Relaxed crystal structures

Pd2AgBi (Fm-3m), relaxed in r2SCAN:
{"group": "Fm-3m", "cell": {"a": 6.625}, "sites": [["Pd", "8c", 0.25, 0.25, 0.25], ["Ag", "4a", 0, 0, 0], ["Bi", "4b", 0.5, 0.5, 0.5]]}

CoNiBe2 (Fm-3m), relaxed in PBEsol:
{"group": "Fm-3m", "cell": {"a": 5.138}, "sites": [["Be", "8c", 0.25, 0.25, 0.25], ["Ni", "4a", 0, 0, 0], ["Co", "4b", 0.5, 0.5, 0.5]]}

NiRhBe2 (Fm-3m), relaxed in PBEsol:
{"group": "Fm-3m", "cell": {"a": 5.342}, "sites": [["Be", "8c", 0.25, 0.25, 0.25], ["Ni", "4a", 0, 0, 0], ["Rh", "4b", 0.5, 0.5, 0.5]]}

Co2BeAl (Fm-3m), relaxed in PBEsol:
{"group": "Fm-3m", "cell": {"a": 5.421}, "sites": [["Co", "8c", 0.25, 0.25, 0.25], ["Be", "4a", 0, 0, 0], ["Al", "4b", 0.5, 0.5, 0.5]]}

CoPtBe2 (Fm-3m), relaxed in PBEsol:
{"group": "Fm-3m", "cell": {"a": 5.39}, "sites": [["Be", "8c", 0.25, 0.25, 0.25], ["Pt", "4a", 0, 0, 0], ["Co", "4b", 0.5, 0.5, 0.5]]}

LiCo2Si (Fm-3m), relaxed in PBEsol:
{"group": "Fm-3m", "cell": {"a": 5.401}, "sites": [["Co", "8c", 0.25, 0.25, 0.25], ["Li", "4a", 0, 0, 0], ["Si", "4b", 0.5, 0.5, 0.5]]}

CoNiBe2 (Pmc21), relaxed in r2SCAN:
{"group": "Pmc2_1", "cell": {"a": 3.646, "b": 4.431, "c": 4.457}, "sites": [["Co", "2a", 0, 0.062, 0], ["Ni", "2b", 0.5, 0.3394, 0.2692], ["Be", "2a", 0, 0.4307, 0.572], ["Be", "2b", 0.5, 0.1598, 0.7315]]}
